Relaxed surfaces of WV3O8 (Cmmm)

Miller indices refer to the conventional cell with roughly a = 6.5 Å, b = 6.5 Å, c = 5.9 Å. A slab's termination, or an adsorbate's site, needn't be the most stable one. Unless it was free, the lattice is the bulk crystal's, which may come from another functional.

A (010) slab (48 O, 18 V and 6 W atoms), relaxed in RPBE with the first 44 atoms held:
72
Lattice="6.5829 0 0 0 11.6938 0 0 0 24.1074" pbc="T T F"
O 0 1.449 6.156
O 0 4.398 6.156
O 0 7.296 6.156
O 0 10.244 6.156
W 0 0 7.232
W 0 5.847 7.232
O 2.016 0 7.306
O 4.567 0 7.306
O 2.016 5.847 7.306
O 4.567 5.847 7.306
O 1.989 2.923 7.403
O 4.594 2.923 7.403
O 1.989 8.77 7.403
O 4.594 8.77 7.403
V 0 2.923 7.527
V 0 8.77 7.527
V 3.291 1.528 7.611
V 3.291 4.319 7.611
V 3.291 7.375 7.611
V 3.291 10.166 7.611
O 0 1.433 8.769
O 0 4.414 8.769
O 0 7.28 8.769
O 0 10.261 8.769
O 3.291 1.419 9.461
O 3.291 4.428 9.461
O 3.291 7.266 9.461
O 3.291 10.275 9.461
O 1.339 0 10.804
W 3.291 0 10.804
O 5.244 0 10.804
V 0 1.543 10.804
O 1.33 2.923 10.804
V 3.291 2.923 10.804
O 5.253 2.923 10.804
V 0 4.304 10.804
O 1.339 5.847 10.804
W 3.291 5.847 10.804
O 5.244 5.847 10.804
V 0 7.39 10.804
O 1.33 8.77 10.804
V 3.291 8.77 10.804
O 5.253 8.77 10.804
V 0 10.151 10.804
O 3.291 1.439 12.17
O 3.291 4.408 12.17
O 3.291 7.286 12.17
O 3.291 10.255 12.17
O 0 1.433 12.846
O 0 4.414 12.846
O 0 7.28 12.846
O 0 10.26 12.846
V 3.291 1.529 14.006
V 3.291 4.318 14.006
V 3.291 7.376 14.006
V 3.291 10.165 14.006
V 0 2.923 14.093
V 0 8.77 14.093
O 1.99 2.923 14.23
O 4.593 2.923 14.23
O 1.99 8.77 14.23
O 4.593 8.77 14.23
O 2.019 0 14.312
O 4.564 0 14.312
O 2.019 5.847 14.312
O 4.564 5.847 14.312
W 0 0 14.38
W 0 5.847 14.38
O 0 1.447 15.46
O 0 4.4 15.46
O 0 7.294 15.459
O 0 10.246 15.459

A (010) slab with H added as an adsorbate (1 H, 48 O, 18 V and 6 W atoms, net moment 0.7 μB), relaxed in RPBE with the first 44 atoms held:
73
Lattice="6.5829 0 0 0 11.6938 0 0 0 24.1074" pbc="T T F"
O 0 1.449 6.156
O 0 4.398 6.156
O 0 7.296 6.156
O 0 10.244 6.156
W 0 0 7.232
W 0 5.847 7.232
O 2.016 0 7.306
O 4.567 0 7.306
O 2.016 5.847 7.306
O 4.567 5.847 7.306
O 1.989 2.923 7.403
O 4.594 2.923 7.403
O 1.989 8.77 7.403
O 4.594 8.77 7.403
V 0 2.923 7.527
V 0 8.77 7.527
V 3.291 1.528 7.611
V 3.291 4.319 7.611
V 3.291 7.375 7.611
V 3.291 10.166 7.611
O 0 1.433 8.769
O 0 4.414 8.769
O 0 7.28 8.769
O 0 10.261 8.769
O 3.291 1.419 9.461
O 3.291 4.428 9.461
O 3.291 7.266 9.461
O 3.291 10.275 9.461
O 1.339 0 10.804
W 3.291 0 10.804
O 5.244 0 10.804
V 0 1.543 10.804
O 1.33 2.923 10.804
V 3.291 2.923 10.804
O 5.253 2.923 10.804
V 0 4.304 10.804
O 1.339 5.847 10.804
W 3.291 5.847 10.804
O 5.244 5.847 10.804
V 0 7.39 10.804
O 1.33 8.77 10.804
V 3.291 8.77 10.804
O 5.253 8.77 10.804
V 0 10.151 10.804
O 3.304 1.438 12.172
O 3.305 4.403 12.175
O 3.287 7.284 12.175
O 3.288 10.269 12.183
O 6.565 4.405 12.843
O 6.554 1.426 12.871
O 0.017 7.26 12.885
O 6.577 10.303 12.858
V 3.277 1.534 14.009
V 3.284 4.326 14.008
V 3.293 7.369 14.013
V 3.301 10.159 14.036
V 0.036 2.934 14.076
O 1.951 2.926 14.193
V -0.001 8.717 14.179
O 1.975 0.065 14.341
O 4.555 2.923 14.339
O 2.028 5.829 14.332
O 4.572 5.857 14.313
O 1.999 8.785 14.28
O 4.605 8.777 14.254
W 0.001 11.567 14.278
O 4.588 0.038 14.372
W 6.57 5.846 14.396
O 6.577 4.385 15.469
O 0.006 7.254 15.533
O 0.005 10.262 15.53
O 0.023 1.468 15.581
H 5.842 1.586 16.166

A (010) slab (48 O, 18 V and 6 W atoms, net moment 0.3 μB), relaxed in RPBE with the first 44 atoms held:
72
Lattice="6.5829 0 0 0 11.6938 0 0 0 24.1074" pbc="T T F"
O 0 1.449 6.156
O 0 4.398 6.156
O 0 7.296 6.156
O 0 10.244 6.156
W 0 0 7.232
W 0 5.847 7.232
O 2.016 0 7.306
O 4.567 0 7.306
O 2.016 5.847 7.306
O 4.567 5.847 7.306
O 1.989 2.923 7.403
O 4.594 2.923 7.403
O 1.989 8.77 7.403
O 4.594 8.77 7.403
V 0 2.923 7.527
V 0 8.77 7.527
V 3.291 1.528 7.611
V 3.291 4.319 7.611
V 3.291 7.375 7.611
V 3.291 10.166 7.611
O 0 1.433 8.769
O 0 4.414 8.769
O 0 7.28 8.769
O 0 10.261 8.769
O 3.291 1.419 9.461
O 3.291 4.428 9.461
O 3.291 7.266 9.461
O 3.291 10.275 9.461
O 1.339 0 10.804
W 3.291 0 10.804
O 5.244 0 10.804
V 0 1.543 10.804
O 1.33 2.923 10.804
V 3.291 2.923 10.804
O 5.253 2.923 10.804
V 0 4.304 10.804
O 1.339 5.847 10.804
W 3.291 5.847 10.804
O 5.244 5.847 10.804
V 0 7.39 10.804
O 1.33 8.77 10.804
V 3.291 8.77 10.804
O 5.253 8.77 10.804
V 0 10.151 10.804
O 3.292 1.431 12.179
O 3.292 4.403 12.172
O 3.291 7.278 12.178
O 3.291 10.253 12.173
O 0.001 1.541 12.814
O 0 7.313 12.844
O 0.001 4.44 12.883
O 0 10.305 12.9
V 3.292 1.495 14.018
V 3.294 4.286 14.007
V 3.293 7.341 14.019
V 3.291 10.13 14.01
V 0 2.785 14.115
V -0.001 8.636 14.117
O 2.002 2.899 14.268
O 4.586 2.9 14.262
O 2.015 5.819 14.325
O 4.568 5.818 14.326
O 1.992 8.754 14.262
O 4.593 8.753 14.26
O 2.008 11.662 14.33
O 4.575 11.663 14.331
W 0.002 5.711 14.405
W 0.001 11.528 14.437
O 0 1.392 15.421
O 0 7.226 15.438
O 0.001 4.319 15.52
O 0 10.179 15.584

A (010) slab with OH added as an adsorbate (1 H, 49 O, 18 V and 6 W atoms, net moment 0.5 μB), relaxed in RPBE with the first 44 atoms held:
74
Lattice="6.5829 0 0 0 11.6938 0 0 0 24.1074" pbc="T T F"
O 0 1.449 6.156
O 0 4.398 6.156
O 0 7.296 6.156
O 0 10.244 6.156
W 0 0 7.232
W 0 5.847 7.232
O 2.016 0 7.306
O 4.567 0 7.306
O 2.016 5.847 7.306
O 4.567 5.847 7.306
O 1.989 2.923 7.403
O 4.594 2.923 7.403
O 1.989 8.77 7.403
O 4.594 8.77 7.403
V 0 2.923 7.527
V 0 8.77 7.527
V 3.291 1.528 7.611
V 3.291 4.319 7.611
V 3.291 7.375 7.611
V 3.291 10.166 7.611
O 0 1.433 8.769
O 0 4.414 8.769
O 0 7.28 8.769
O 0 10.261 8.769
O 3.291 1.419 9.461
O 3.291 4.428 9.461
O 3.291 7.266 9.461
O 3.291 10.275 9.461
O 1.339 0 10.804
W 3.291 0 10.804
O 5.244 0 10.804
V 0 1.543 10.804
O 1.33 2.923 10.804
V 3.291 2.923 10.804
O 5.253 2.923 10.804
V 0 4.304 10.804
O 1.339 5.847 10.804
W 3.291 5.847 10.804
O 5.244 5.847 10.804
V 0 7.39 10.804
O 1.33 8.77 10.804
V 3.291 8.77 10.804
O 5.253 8.77 10.804
V 0 10.151 10.804
O 3.298 4.392 12.143
O 3.29 7.241 12.111
O 3.295 1.444 12.167
O 3.295 10.268 12.162
O 6.579 4.389 12.831
O 0.008 7.272 12.821
O 6.579 10.202 12.798
O 6.571 1.396 12.874
V 3.281 1.537 14.002
V 3.278 4.337 13.985
V 6.579 8.836 14.011
V 3.303 10.157 14.008
V 0.006 2.989 14.112
O 1.97 2.914 14.217
O 4.586 5.831 14.223
O 1.986 8.804 14.16
O 4.613 8.791 14.18
O 2.011 0.02 14.301
O 4.568 0.007 14.31
O 4.569 2.922 14.262
O 2.003 5.797 14.259
W 6.58 0.099 14.407
W 6.567 5.887 14.353
V 3.294 7.407 14.379
O 6.57 4.433 15.45
O 0.028 7.324 15.425
O 0.009 10.256 15.381
O 6.578 1.471 15.545
O 3.259 7.399 16.187
H 2.39 7.221 16.593
